Relaxed structures: Fm-3m NaF(100) on Fd-3m Ag2MoO4(110)

6 cells of NaF(100) on 1 of Ag2MoO4(110), with [011] along [1-10]; the film is strained by +1.6% and −4.2% in the plane and +0.6% along its normal. The learned potential PET-MAD placed the film on the substrate, for up to three pairs of terminations. DFT then relaxed up to 6 Å on each side of the interface, with the rest of the substrate held and the rest of the film rigid, and the same atoms of each slab alone.

The interface (24 Ag, 48 F, 12 Mo, 48 Na and 48 O atoms), relaxed in r2SCAN+rVV10:
180
Lattice="6.5335 0 0 0 9.2398 0 0 0 50.4" pbc="T T F"
O 3.537 0.597 6.645
O 6.444 1.494 6.681
Ag 0.499 8.697 6.973
O 2.169 7.411 7.357
Mo 3.467 8.62 7.825
O 5.073 7.754 7.869
Ag 1.746 5.443 8.082
Mo 6.421 2.376 8.183
O 4.995 3.45 8.215
Ag 4.962 5.599 8.161
O 1.385 3.336 8.318
O 3.138 0.175 9.371
O 6.346 1.226 9.562
Ag 3.24 3.157 9.774
Ag 0.044 8.08 9.833
O 0.1 5.686 9.999
O 3.298 6.015 9.965
Ag 1.703 1.15 11.253
Ag 4.725 1.185 11.325
O 5.084 3.622 11.329
O 1.455 3.544 11.406
Mo 0.025 4.615 11.404
Mo 3.267 6.988 11.429
O 1.788 7.989 11.47
O 4.724 8.011 11.478
O 0 5.648 12.842
O 3.267 5.902 12.842
Ag 3.267 3.465 13.021
Ag 0 8.085 13.021
O 3.267 1.028 13.2
O 0 1.282 13.2
Mo 3.267 0 14.654
Mo 0 2.31 14.654
O 1.454 3.338 14.654
O 5.079 3.338 14.654
Ag 1.633 5.775 14.654
Ag 4.9 5.775 14.654
O 1.813 8.212 14.654
O 4.721 8.212 14.654
O 3.267 1.028 16.108
O 0 1.282 16.108
Ag 3.267 3.465 16.288
Ag 0 8.085 16.288
O 0 5.648 16.467
O 3.267 5.902 16.467
Ag 1.633 1.155 17.921
Ag 4.9 1.155 17.921
O 1.454 3.592 17.921
O 5.079 3.592 17.921
Mo 0 4.62 17.921
Mo 3.267 6.93 17.921
O 1.813 7.958 17.921
O 4.721 7.958 17.921
O 0 5.648 19.375
O 3.267 5.902 19.375
Ag 3.267 3.465 19.554
Ag 0 8.085 19.554
O 3.267 1.028 19.734
O 0 1.282 19.734
O 1.484 3.332 21.019
O 5.086 3.376 21.034
O 1.849 8.156 21.048
Mo 6.526 2.357 21.148
O 4.798 8.301 21.204
Mo 3.253 9.22 21.167
Ag 1.571 5.84 21.321
Ag 4.947 5.765 21.264
O 3.096 0.965 22.633
Ag 3.027 3.519 22.557
O 6.476 1.428 22.663
Ag 6.271 7.952 22.78
O 0.226 4.75 22.95
O 3.43 6.491 22.917
O 4.499 3.337 24.193
O 1.289 8.003 24.27
Ag 4.993 0.874 24.357
Mo 6.051 4.244 24.488
Mo 2.865 7.146 24.471
Ag 1.613 1.053 24.616
O 4.034 8.304 25.143
O 0.558 3.049 25.341
Ag 2.711 3.494 25.404
O 5.803 5.669 25.403
O 2.637 5.781 25.521
F 2.206 1.05 27.142
F 5.485 0.997 27.546
Na 0.574 5.669 27.542
Na 3.881 8.679 27.517
Na 0.535 2.552 27.629
Na 3.883 5.688 27.608
Na 0.558 8.688 27.576
F 2.259 4.005 27.7
F 5.427 4.042 27.708
F 2.203 7.255 27.748
Na 3.893 2.474 27.793
F 5.498 7.2 27.805
Na 5.493 0.99 29.941
F 0.596 2.527 29.926
F 3.837 8.752 29.933
Na 2.209 0.998 30.009
F 3.841 2.519 29.992
Na 2.217 4.105 29.967
Na 5.487 4.107 29.958
F 0.592 5.621 29.966
F 3.846 5.627 29.982
Na 2.217 7.174 29.953
Na 5.486 7.176 29.977
F 0.598 8.744 29.953
F 2.216 1.014 32.275
F 5.488 1.012 32.256
Na 0.582 2.554 32.255
Na 3.855 2.553 32.272
F 2.216 4.087 32.268
F 5.487 4.09 32.263
Na 0.587 5.635 32.255
Na 3.85 5.633 32.259
F 2.219 7.179 32.265
F 5.484 7.177 32.27
Na 0.584 8.71 32.262
Na 3.852 8.714 32.253
Na 2.218 1.013 34.562
Na 5.485 1.013 34.562
F 0.585 2.553 34.562
F 3.852 2.553 34.562
Na 2.218 4.093 34.562
Na 5.485 4.093 34.562
F 0.585 5.633 34.562
F 3.852 5.633 34.562
Na 2.218 7.173 34.562
Na 5.485 7.173 34.562
F 0.585 8.713 34.562
F 3.852 8.713 34.562
F 2.218 1.013 36.849
F 5.485 1.013 36.849
Na 0.585 2.553 36.849
Na 3.852 2.553 36.849
F 2.218 4.093 36.849
F 5.485 4.093 36.849
Na 0.585 5.633 36.849
Na 3.852 5.633 36.849
F 2.218 7.173 36.849
F 5.485 7.173 36.849
Na 0.585 8.713 36.849
Na 3.852 8.713 36.849
Na 2.218 1.013 39.136
Na 5.485 1.013 39.136
F 0.585 2.553 39.136
F 3.852 2.553 39.136
Na 2.218 4.093 39.136
Na 5.485 4.093 39.136
F 0.585 5.633 39.136
F 3.852 5.633 39.136
Na 2.218 7.173 39.136
Na 5.485 7.173 39.136
F 0.585 8.713 39.136
F 3.852 8.713 39.136
F 2.225 1.017 41.432
F 5.492 1.017 41.432
Na 0.59 2.557 41.439
Na 3.857 2.557 41.439
F 2.225 4.097 41.432
F 5.492 4.097 41.432
Na 0.59 5.637 41.439
Na 3.857 5.637 41.439
F 2.225 7.177 41.432
F 5.492 7.177 41.432
Na 0.59 8.716 41.439
Na 3.857 8.716 41.439
Na 2.219 1.011 43.721
Na 5.486 1.011 43.721
Na 2.219 4.091 43.721
Na 5.486 4.091 43.721
Na 2.219 7.171 43.721
Na 5.486 7.171 43.721
F 0.587 2.552 43.759
F 3.854 2.552 43.759
F 0.587 5.631 43.759
F 3.854 5.631 43.759
F 0.587 8.711 43.759
F 3.854 8.711 43.759

The strained slab of Fm-3m NaF(100) alone (48 F and 48 Na atoms), relaxed in r2SCAN+rVV10:
96
Lattice="6.5335 0 0 0 9.2398 0 0 0 30.24" pbc="T T F"
F 2.219 1.018 7.078
F 5.485 1.018 7.078
Na 0.585 2.557 7.09
Na 3.852 2.558 7.094
F 2.218 4.098 7.076
F 5.485 4.098 7.076
Na 0.584 5.638 7.094
Na 3.851 5.638 7.094
F 2.218 7.178 7.078
F 5.485 7.178 7.079
Na 0.585 8.717 7.096
Na 3.851 8.717 7.095
Na 2.217 1.019 9.387
Na 5.482 1.019 9.384
F 0.584 2.559 9.386
F 3.85 2.559 9.388
Na 2.216 4.099 9.381
Na 5.483 4.098 9.383
F 0.584 5.639 9.387
F 3.851 5.639 9.387
Na 2.216 7.179 9.384
Na 5.484 7.178 9.383
F 0.584 8.719 9.389
F 3.851 8.719 9.388
F 2.218 1.019 11.686
F 5.484 1.019 11.686
Na 0.583 2.559 11.684
Na 3.85 2.559 11.688
F 2.218 4.099 11.685
F 5.485 4.099 11.686
Na 0.585 5.64 11.686
Na 3.852 5.639 11.686
F 2.218 7.179 11.686
F 5.485 7.178 11.686
Na 0.585 8.719 11.688
Na 3.851 8.717 11.686
Na 2.219 1.018 13.984
Na 5.486 1.018 13.984
F 0.586 2.558 13.984
F 3.852 2.558 13.984
Na 2.219 4.098 13.984
Na 5.486 4.098 13.984
F 0.586 5.638 13.984
F 3.852 5.638 13.984
Na 2.219 7.177 13.984
Na 5.486 7.177 13.984
F 0.586 8.717 13.984
F 3.852 8.717 13.984
F 2.219 1.018 16.271
F 5.486 1.018 16.271
Na 0.586 2.558 16.271
Na 3.852 2.558 16.271
F 2.219 4.098 16.271
F 5.486 4.098 16.271
Na 0.586 5.638 16.271
Na 3.852 5.638 16.271
F 2.219 7.177 16.271
F 5.486 7.177 16.271
Na 0.586 8.717 16.271
Na 3.852 8.717 16.271
Na 2.219 1.018 18.558
Na 5.486 1.018 18.558
F 0.586 2.558 18.558
F 3.852 2.558 18.558
Na 2.219 4.098 18.558
Na 5.486 4.098 18.558
F 0.586 5.638 18.558
F 3.852 5.638 18.558
Na 2.219 7.177 18.558
Na 5.486 7.177 18.558
F 0.586 8.717 18.558
F 3.852 8.717 18.558
F 2.226 1.022 20.854
F 5.493 1.022 20.854
Na 0.591 2.561 20.861
Na 3.858 2.561 20.861
F 2.226 4.102 20.854
F 5.493 4.102 20.854
Na 0.591 5.641 20.861
Na 3.858 5.641 20.861
F 2.226 7.182 20.854
F 5.493 7.182 20.854
Na 0.591 8.721 20.861
Na 3.858 8.721 20.861
Na 2.22 1.015 23.142
Na 5.487 1.015 23.142
Na 2.22 4.095 23.142
Na 5.487 4.095 23.142
Na 2.22 7.175 23.142
Na 5.487 7.175 23.142
F 0.588 2.556 23.181
F 3.855 2.556 23.181
F 0.588 5.636 23.181
F 3.855 5.636 23.181
F 0.588 8.716 23.181
F 3.855 8.716 23.181
